Relaxed surfaces of Nd4Si4O5N6 (P213)

Miller indices refer to the conventional cell with roughly a = 10.2 Å. A slab's termination, or an adsorbate's site, needn't be the most stable one. Unless it was free, the lattice is the bulk crystal's, which may come from another functional.

A (201) slab (120 N, 80 Nd, 100 O and 80 Si atoms), relaxed in r2SCAN:
380
Lattice="10.1743 0 0 0 22.7504 0 0 0 38.0307" pbc="T T F"
O 1.028 18.741 7.83
O 6.333 20.717 7.911
Si 0.451 0.76 8.011
Nd 1.878 4.294 8.017
N 8.865 16.81 7.978
N 5.513 9.334 8.068
Nd 6.851 18.483 8.052
N 3.789 3.1 8.199
Nd 0.924 12.662 8.227
N 8.122 4.302 8.317
N 3.158 12.338 8.318
O 9.598 4.844 8.399
O 5.302 16.917 8.409
O 0.886 2.244 8.611
Nd 3.107 17.191 8.558
Si 10.041 17.881 8.651
Si 6.654 8.462 8.786
O 9.238 11.515 8.944
Si 8.689 15.439 8.871
N 9.517 22.707 8.916
Nd 3.32 1.002 8.982
N 6.616 6.806 9.067
N 2.497 15.06 9.175
O 9.008 19.085 9.197
Nd 0.673 20.682 9.228
O 7.324 14.775 9.32
Si 7.04 5.19 9.427
Nd 9.289 7.01 9.393
N 0.422 9.096 9.379
Nd 4.269 10.466 9.446
N 9.926 14.545 9.533
Si 6.05 21.003 9.485
Si 3.185 13.482 9.567
Si 4.226 3.753 9.727
N 7.928 9.075 9.719
O 3.023 8.362 9.755
Si 9.317 10.113 9.8
N 0.853 17.163 9.837
N 2.964 4.956 9.946
N 4.688 21.996 9.896
O 7.477 1.501 10.057
Nd 9.236 3.129 10.133
Si 1.094 15.486 10.112
N 5.908 19.339 10.056
Si 8.399 0.145 10.241
N 5.708 4.453 10.205
Si 1.551 8.419 10.446
O 1.795 12.856 10.385
N 7.37 21.574 10.444
O 2.148 22.123 10.626
O 8.162 5.314 10.702
Nd 4.593 6.997 10.739
N 4.453 13.685 10.657
Nd 5.684 15.681 10.707
O 3.95 2.405 10.764
N 0.976 6.803 10.782
O 3.991 17.401 10.819
Nd 8.436 12.913 10.898
O 6.208 11.564 10.957
Si 1.849 5.412 11.172
Si 4.791 18.827 11.225
Si 3.62 21.501 11.167
O 0.344 19.964 11.299
N 9.302 10.71 11.442
Nd 8.079 19.556 11.453
N 3.413 19.83 11.469
O 4.787 9.241 11.593
N 9.304 0.434 11.671
Nd 5.842 0.959 11.712
N 0.849 4.138 11.687
Si 5.347 12.733 11.767
O 1.239 15.51 11.77
O 7.67 16.998 11.875
Nd 1.756 18.086 11.894
N 1.59 9.157 11.999
Nd 7.063 9.544 12.019
N 6.608 13.757 12.366
O 2.874 5.82 12.457
O 6.351 7.169 12.529
Nd 6.904 4.636 12.557
Si 0.23 10.026 12.566
Nd 1.817 13.288 12.57
N 4.144 22.224 12.625
N 8.69 2.956 12.705
N 5.684 18.675 12.684
Nd 0.772 21.849 12.698
O 9.671 13.551 12.795
N 4.251 12.132 12.94
Nd 3.168 3.338 13.008
Si 8.779 1.288 13.077
O 5.469 2.797 13.117
Si 10.006 4.004 13.083
Si 6.729 17.438 13.223
Nd 3.393 9.877 13.374
O 9.198 5.393 13.547
Nd 0.85 7.082 13.548
N 9.479 8.9 13.491
O 0.927 11.216 13.515
Nd 9.374 15.801 13.463
O 8.957 20.477 13.516
O 7.31 0.747 13.677
N 5.928 16.04 13.74
N 2.331 1.236 13.844
N 0.34 18.177 13.844
Si 6.513 14.428 13.936
O 2.894 17.592 14.13
Si 3.4 22.696 14.075
Si 6.07 7.235 14.175
N 9.853 0.821 14.348
N 0.882 3.512 14.343
Nd 4.254 19.697 14.281
O 7.431 10.448 14.36
N 7.833 18.034 14.383
Si 9.191 19.09 14.419
Si 4.188 12.755 14.535
N 5.943 5.567 14.582
N 4.763 8.258 14.575
O 2.422 21.371 14.565
Si 0.992 1.847 14.734
Nd 9.245 12.173 14.715
N 2.888 13.86 14.668
Si 8.442 9.134 14.807
O 7.971 14.374 14.767
Si 1.44 17.456 14.954
N 7.409 7.825 15.076
N 5.514 13.661 15.099
N 0.94 15.825 15.106
O 2.204 8.382 15.199
Nd 5.915 2.078 15.344
N 4.474 0.183 15.357
O 4.063 3.679 15.372
O 3.925 11.378 15.442
Nd 4.332 16.092 15.506
O 6.142 20.673 15.507
Nd 8.411 21.971 15.497
Si 1.706 14.443 15.718
Si 4.848 5.095 15.801
O 0.416 6.313 15.779
Si 3.648 7.79 15.79
Nd 8.297 5.769 15.881
N 9.317 19.75 15.996
O 4.682 18.367 16.144
N 3.527 6.13 16.173
N 9.231 9.636 16.222
N 0.618 13.252 16.222
Nd 5.819 9.996 16.273
O 1.236 1.896 16.387
Nd 1.797 4.446 16.389
Si 5.364 21.875 16.372
O 7.812 3.329 16.505
N 1.561 18.139 16.508
Nd 7.007 18.587 16.614
Nd 1.927 22.358 16.869
N 6.677 0.046 16.983
Nd 6.856 13.783 17.094
O 2.608 14.919 17.085
O 6.289 16.297 17.104
Si 0.24 19.059 17.112
N 5.76 4.953 17.25
Nd 0.736 8.197 17.16
N 4.149 8.568 17.24
N 8.563 12.069 17.296
O 9.797 22.573 17.355
Nd 3.145 12.423 17.537
N 4.264 21.187 17.484
Si 8.707 10.406 17.662
O 5.455 11.909 17.672
Si 9.885 13.104 17.672
Si 6.826 3.775 17.829
Nd 9.455 2.076 18.017
O 8.974 6.786 18.024
Nd 3.297 18.996 18.01
O 1.032 20.247 17.983
O 9.103 14.513 18.118
N 9.472 18.003 18.078
Nd 0.778 16.126 18.188
N 6.035 2.357 18.311
O 7.256 9.813 18.251
N 0.37 4.52 18.372
N 2.292 10.364 18.388
Si 6.552 0.738 18.54
Si 3.34 9.055 18.643
O 2.92 3.934 18.675
Nd 4.279 6.069 18.751
Si 6.03 16.347 18.759
N 9.8 9.934 18.901
N 0.801 12.621 18.893
O 7.428 19.556 18.937
N 2.797 0.183 19.016
N 7.884 4.367 19.015
Si 9.231 5.432 18.969
O 2.341 7.745 19.093
N 5.888 14.679 19.138
N 4.713 17.366 19.13
Si 4.143 21.869 19.061
Si 0.943 10.954 19.272
Nd 9.367 21.232 19.28
O 8.007 0.616 19.356
Si 8.427 18.245 19.387
Si 1.465 3.812 19.491
N 7.379 16.936 19.643
N 5.458 0.03 19.659
N 0.948 2.193 19.719
Nd 5.865 11.174 19.843
O 2.169 17.487 19.78
O 4.016 12.787 19.912
Nd 4.368 2.474 20.014
O 6.119 7.053 20.048
Nd 8.384 8.305 20.021
N 4.385 9.298 19.953
O 3.887 20.514 20.007
Si 1.739 0.775 20.201
Si 4.798 14.196 20.359
O 0.368 15.392 20.359
Si 3.619 16.895 20.369
N 9.351 6.113 20.546
Nd 8.232 14.877 20.494
O 4.71 4.727 20.676
N 3.476 15.232 20.735
N 9.236 18.733 20.79
N 0.673 22.347 20.781
Si 5.327 8.241 20.919
O 1.202 11.004 20.927
O 7.695 12.381 20.946
Nd 1.769 13.517 20.937
Nd 5.823 19.103 20.871
N 1.59 4.504 21.048
Nd 7.014 4.943 21.161
Nd 1.92 8.713 21.417
O 2.725 1.221 21.525
N 6.648 9.161 21.522
Nd 6.884 0.104 21.642
O 6.323 2.654 21.644
Si 0.277 5.425 21.659
N 5.705 14.048 21.808
Nd 0.732 17.305 21.758
N 4.144 17.664 21.809
O 9.769 8.934 21.887
N 8.614 21.171 21.858
N 4.23 7.551 22.034
Nd 3.21 21.532 22.15
Si 8.735 19.51 22.24
Si 9.935 22.206 22.229
Si 6.794 12.857 22.312
O 5.503 20.988 22.252
Nd 3.324 5.329 22.533
O 1.055 6.628 22.524
Nd 9.419 11.208 22.525
O 9.012 15.922 22.589
O 9.15 0.871 22.659
Nd 0.828 2.472 22.687
N 9.561 4.367 22.674
O 7.291 18.918 22.831
N 6.027 11.476 22.925
N 0.427 13.639 22.932
N 2.322 19.475 22.954
Si 6.527 9.845 23.077
Si 3.355 18.166 23.223
Si 6.079 2.703 23.297
O 2.884 12.926 23.264
Nd 4.157 15.127 23.316
N 7.975 13.44 23.363
N 0.856 21.734 23.448
O 7.509 5.93 23.466
Si 9.275 14.545 23.495
N 9.85 19.042 23.456
Si 4.104 8.21 23.612
N 2.746 9.266 23.647
N 5.969 1.038 23.688
N 4.766 3.729 23.683
Nd 9.341 7.603 23.75
O 2.344 16.852 23.671
O 7.981 9.708 23.901
Si 0.983 20.066 23.856
Si 8.487 4.605 23.956
Si 1.425 12.872 24.095
N 7.418 3.314 24.187
N 5.427 9.123 24.186
N 0.841 11.261 24.291
O 2.223 3.803 24.354
O 3.869 6.823 24.515
O 6.014 16.084 24.516
N 4.392 18.4 24.54
Nd 5.937 20.219 24.483
O 4.111 21.908 24.483
Nd 4.287 11.5 24.568
Nd 8.48 17.423 24.657
Si 1.642 9.862 24.808
Si 4.919 0.546 24.948
O 0.382 1.754 24.914
Nd 8.255 1.212 25.023
Si 3.692 3.262 24.954
N 9.338 15.168 25.091
O 4.584 13.749 25.236
N 3.603 1.594 25.326
Nd 5.859 5.452 25.333
N 0.596 8.625 25.346
N 9.231 5.077 25.406
Nd 6.904 14.012 25.461
Si 5.317 17.274 25.464
O 1.264 20.131 25.502
Nd 1.817 22.664 25.474
O 7.961 21.48 25.574
N 1.521 13.543 25.664
Nd 1.976 17.757 26.012
N 6.678 18.143 26.031
Nd 6.843 9.215 26.137
O 2.583 10.303 26.156
N 5.936 0.412 26.344
Nd 0.755 3.591 26.319
O 6.327 11.791 26.261
Si 0.26 14.568 26.264
N 4.217 4.116 26.36
O 9.874 18.059 26.438
N 8.5 7.47 26.561
Nd 2.992 7.745 26.578
N 4.215 16.59 26.588
O 5.431 7.337 26.732
Si 9.878 8.474 26.806
Si 8.707 5.799 26.864
Si 6.936 21.889 26.859
Nd 3.349 14.388 27.133
O 1.121 15.736 27.074
O 9.078 9.899 27.212
N 6.063 20.497 27.248
O 9.037 2.145 27.267
Nd 0.597 11.619 27.323
Nd 9.68 20.303 27.292
O 3.074 21.987 27.328
O 7.236 5.178 27.404
N 9.541 13.615 27.373
N 2.283 5.727 27.587
O 6.882 14.444 27.646
Si 6.638 18.882 27.584
N 0.621 0.097 27.826
Si 3.312 4.405 27.79
Nd 4.149 1.421 27.898
Si 6.181 11.814 27.918
O 2.39 3.049 27.974
N 0.821 7.961 27.975
N 9.775 5.304 28.135
N 8.051 22.344 28.084
N 5.94 10.137 28.194
Si 4.23 17.188 28.231
Si 9.313 0.797 28.304
N 2.841 18.226 28.311
O 8.11 18.938 28.276
Si 0.963 6.297 28.546
N 4.839 12.756 28.498
Si 8.272 13.818 28.464
Nd 9.356 16.834 28.585
Nd 4.202 20.291 28.637
Si 1.953 22.111 28.604
O 2.237 12.525 28.711
N 5.509 18.205 28.652
Nd 5.76 6.619 28.803
O 3.921 8.216 28.834
N 7.584 12.241 28.856
Nd 8.407 3.549 29.048
N 1.529 20.494 28.963
N 4.43 4.594 29.115
O 4.151 15.786 29.086
Si 3.602 11.862 29.16
Si 1.567 18.839 29.245
O 5.973 2.306 29.42
Si 4.954 9.42 29.38
Nd 8.194 10.109 29.473
O 0.215 10.384 29.622
O 4.511 22.456 29.632
N 3.035 0.248 29.714
N 8.245 14.962 29.713
N 8.876 1.45 29.832
Nd 6.011 14.639 29.803
Nd 6.965 0.256 30.013
Si 5.538 3.79 30.02
Nd 1.764 8.817 29.978
N 0.425 17.966 29.963
O 1.245 6.584 30.12
N 3.778 10.49 30.052
O 6.115 8.559 30.2

A (301) slab (96 N, 64 Nd, 80 O and 64 Si atoms), relaxed in r2SCAN with the first 108 atoms held:
304
Lattice="10.1743 0 0 0 32.1739 0 0 0 28.2575" pbc="T T F"
Si 6.043 13.083 11.864
N 5.447 19.585 11.864
Nd 4.354 22.057 11.878
N 9.353 25.742 11.874
N 5.757 1.604 11.996
Si 5.347 27.881 11.958
N 4.728 14.148 12.087
Si 8.447 15.055 12.232
O 4.699 24.376 12.207
O 7.268 6.562 12.323
Si 1.728 20.397 12.292
N 2.302 7.113 12.389
Nd 1.916 28.42 12.373
N 6.666 28.875 12.431
O 8.961 3.519 12.506
N 5.909 11.486 12.484
O 3.873 17.394 12.534
N 0.822 9.427 12.556
N 1.579 24.212 12.609
Si 6.815 0.516 12.748
N 7.389 13.8 12.651
O 2.181 14.351 12.717
Nd 7.003 24.667 12.667
Si 3.359 5.858 12.808
O 9.786 28.711 12.833
N 9.815 6.765 12.954
N 0.67 19.309 13.044
Si 0.26 25.206 13.082
N 0.359 1.328 13.176
Si 0.956 7.83 13.176
N 4.266 27.345 13.166
Nd 9.441 31.03 13.162
Nd 4.277 2.91 13.347
O 2.373 4.61 13.433
Si 3.634 13.859 13.381
N 6.02 31.352 13.417
O 2.715 21.021 13.541
O 6.301 22.449 13.454
O 2.907 0.788 13.558
Si 9.218 2.314 13.637
O 4.042 9.728 13.557
O 0.388 12.379 13.57
N 9.241 15.723 13.57
Nd 5.82 16.134 13.559
N 7.872 1.268 13.836
Nd 5.897 8.133 13.765
Si 4.828 11.189 13.772
Nd 8.258 11.87 13.764
Nd 6.865 19.945 13.808
O 1.045 26.504 13.786
Si 6.54 29.782 13.873
N 3.508 12.269 13.99
Nd 3.309 25.255 13.965
N 4.418 6.278 14.063
N 9.505 24.287 14.195
Nd 8.396 5.31 14.292
N 8.596 18.296 14.267
Si 1.453 0.784 14.384
Nd 1.778 10.62 14.449
N 2.785 29.297 14.421
O 6.132 4.061 14.471
Nd 3.171 18.696 14.494
Si 9.915 19.376 14.485
Nd 0.81 22.432 14.492
Si 4.131 28.251 14.621
O 7.802 9.544 14.717
Nd 0.733 14.431 14.698
N 4.154 14.842 14.688
O 5.475 18.187 14.688
O 9.129 20.837 14.701
O 7.994 29.777 14.7
O 1.214 8.116 14.804
O 7.46 25.955 14.825
N 0.933 31.387 14.84
Si 8.721 16.706 14.877
Nd 9.365 27.655 14.91
N 9.353 3.22 15.091
Si 6.043 22.735 15.081
N 5.447 29.237 15.082
Nd 4.354 31.709 15.095
Si 5.347 5.359 15.175
N 5.757 11.256 15.213
N 4.728 23.8 15.304
O 4.699 1.854 15.424
Si 8.447 24.707 15.449
O 7.268 16.214 15.541
Si 1.728 30.049 15.51
Nd 1.916 5.898 15.59
N 6.666 6.354 15.649
N 2.302 16.765 15.606
O 8.961 13.171 15.724
N 5.909 21.138 15.702
N 1.579 1.69 15.826
N 0.822 19.08 15.773
O 3.873 27.046 15.751
Nd 7.003 2.145 15.884
N 7.389 23.452 15.868
O 2.181 24.004 15.934
Si 6.815 10.168 15.965
Si 3.359 15.51 16.026
O 9.786 6.189 16.051
N 9.815 16.417 16.171
Si 0.26 2.685 16.3
N 0.67 28.961 16.261
N 4.266 4.823 16.384
Nd 9.441 8.509 16.38
N 0.359 10.981 16.393
Si 0.956 17.482 16.393
O 0.496 1.802 7.177
N 9.644 5.455 7.827
Nd 1.019 3.884 7.923
N 2.714 10.467 7.859
Nd 8.47 18.298 7.942
O 6.313 16.953 8.031
O 2.756 20.831 8.023
Nd 3.914 31.754 8.025
Si 0.95 13.606 8.08
Nd 3.181 22.927 8.157
O 7.867 22.319 8.313
Nd 0.867 27.345 8.305
Si 4.036 9.602 8.359
O 8.1 9.775 8.439
O 5.661 30.743 8.428
Si 0.274 0.902 8.492
N 3.285 26.746 8.548
Nd 9.362 8.13 8.591
N 5.269 23.616 8.632
O 7.34 6.669 8.709
N 5.318 10.56 8.695
N 0.586 12.144 8.72
N 9.157 16.359 8.722
N 0.069 29.617 8.732
N 2.839 29.684 8.733
N 8.951 0.083 8.79
Si 5.89 3.479 8.875
N 4.582 4.48 8.897
Si 8.359 5.391 8.947
N 1.583 32.086 8.913
N 7.478 3.92 9.006
Si 8.94 30.617 9
O 3.907 8.155 9.056
Si 1.58 10.807 9.054
Nd 4.243 12.531 9.091
Si 5.654 17.964 9.064
Nd 2.005 19.116 9.146
N 5.74 1.836 9.193
O 4.785 14.801 9.204
O 9.902 19.478 9.226
N 1.459 14.696 9.281
Si 6.735 23.001 9.271
O 9.271 26.299 9.294
N 6.783 19.111 9.39
Si 1.455 30.434 9.391
Nd 7.103 15.082 9.475
Si 3.311 28.206 9.463
O 0.243 2.129 9.724
O 2.014 4.601 9.841
N 0.817 9.532 9.843
Si 0.158 15.746 9.787
O 7.861 29.778 9.805
N 4.218 17.819 9.86
N 0.261 23.82 9.983
Nd 4.717 25.387 10.008
Nd 5.553 6.68 10.122
Nd 9.18 21.656 10.053
O 6.403 12.864 10.245
Nd 8.071 1.904 10.288
Si 3.564 4.196 10.253
Nd 6.997 10.285 10.312
N 7.624 24.157 10.318
Si 9.181 24.942 10.293
O 1.801 27.764 10.258
O 4.096 0.047 10.404
N 9.131 5.819 10.439
O 2.553 11.508 10.386
N 6.302 21.765 10.443
O 2.904 23.304 10.374
O 1.017 16.98 10.519
Si 4.796 1.542 10.587
Nd 5.827 30.56 10.61
Nd 3.28 15.636 10.69
Si 6.606 20.149 10.743
N 4.442 28.52 10.687
N 3.46 2.578 10.864
N 9.457 14.746 10.913
N 8.696 8.55 11.003
Si 1.405 23.326 11.144
Nd 8.456 27.838 11.104
O 1.308 30.559 11.1
Nd 1.86 0.814 11.186
Si 9.964 9.673 11.226
N 2.804 19.656 11.229
Nd 3.128 9.12 11.305
Nd 0.712 12.834 11.281
O 6.284 26.617 11.338
O 5.412 8.55 11.434
O 9.179 11.141 11.438
Si 4.132 18.625 11.425
N 4.187 5.169 11.505
Si 8.691 6.987 11.642
O 7.379 16.282 11.607
O 8.057 19.997 11.577
N 0.966 21.719 11.578
O 7.802 32.041 11.554
Nd 0.644 4.779 11.691
Nd 9.369 18.002 11.733
Nd 4.282 12.563 16.525
Si 3.604 23.578 16.615
Nd 5.731 25.786 16.567
N 6.054 8.847 16.68
O 2.969 10.568 16.68
O 2.292 14.284 16.65
O 2.715 30.698 16.703
Si 9.22 11.94 16.832
O 4.092 19.424 16.819
O 0.325 22.015 16.823
N 9.274 25.397 16.752
O 1.197 3.948 16.919
N 7.891 10.91 17.029
Nd 5.799 17.732 16.977
Si 4.876 20.892 17.032
Nd 8.215 21.445 16.953
Si 6.492 7.239 17.114
Nd 6.947 29.751 17.071
O 6.395 0.006 17.158
Nd 3.369 2.727 17.154
N 4.37 15.819 17.345
N 3.609 22.015 17.254
N 8.547 27.987 17.393
Si 1.519 10.416 17.514
Nd 0.74 0.005 17.648
N 9.529 2.045 17.57
Nd 8.367 14.929 17.568
O 6.104 13.585 17.738
Si 9.883 29.023 17.671
N 1.215 8.8 17.815
N 4.044 24.747 17.818
N 2.537 6.408 17.939
O 7.991 7.261 17.884
O 7.64 19.058 17.871
Nd 1.909 20.28 17.945
O 9.183 30.518 17.853
O 6.888 2.801 18
Si 4.094 5.623 17.965
O 1.315 17.701 18.013
Si 8.651 26.369 18.004
Nd 2.984 28.661 17.97
Nd 0.465 23.885 18.135
Nd 9.804 5.178 18.25
Nd 4.093 8.909 18.204
N 5.348 6.745 18.275
N 9.305 12.746 18.397
N 5.905 21.033 18.415
O 7.102 25.965 18.417
O 2.774 0.787 18.453
Si 5.245 14.819 18.47
O 5.33 28.436 18.534
Si 8.399 2.359 18.794
Nd 2.016 15.483 18.783
Si 6.542 0.131 18.867
N 1.696 11.454 18.867
O 4.184 4.266 18.963
Si 1.648 7.564 18.987
O 4.814 11.087 19.031
N 6.546 15.869 18.976
Nd 7.092 11.449 19.112
O 9.872 15.764 19.054
N 0.653 28.73 19.065
Si 0.567 12.601 19.193
Nd 9.33 18.034 19.167
Si 6.668 19.758 19.204
O 8.995 22.41 19.202
Si 3.272 25.174 19.311
N 2.391 26.645 19.251
N 6.67 30.653 19.344
Si 3.853 32.122 19.257
N 9.669 26.085 19.36
Si 0.803 27.086 19.382
N 5.156 0.948 19.525
N 7.926 0.881 19.525
N 4.07 14.206 19.535
N 5.673 18.421 19.538
O 2.253 23.896 19.548
N 3.864 30.483 19.468
N 0.182 6.949 19.626
N 0.231 20.005 19.563
N 8.372 3.819 19.71
Nd 4.274 22.436 19.666
O 3.013 20.79 19.818
Si 5.361 29.663 19.766
O 0.574 31.996 19.829
O 2.78 8.247 19.944
Si 9.123 20.963 19.899
Nd 5.954 3.22 19.953
Nd 8.268 7.639 20.101
O 7.843 9.734 20.234
O 1.226 13.612 20.227
Si 6.037 16.96 20.178
Nd 9.001 30.985 20.232
Nd 3.383 12.267 20.315
Nd 6.106 26.681 20.334
N 7.801 20.098 20.398
N 4.556 25.11 20.43
O 5.583 28.763 21.081
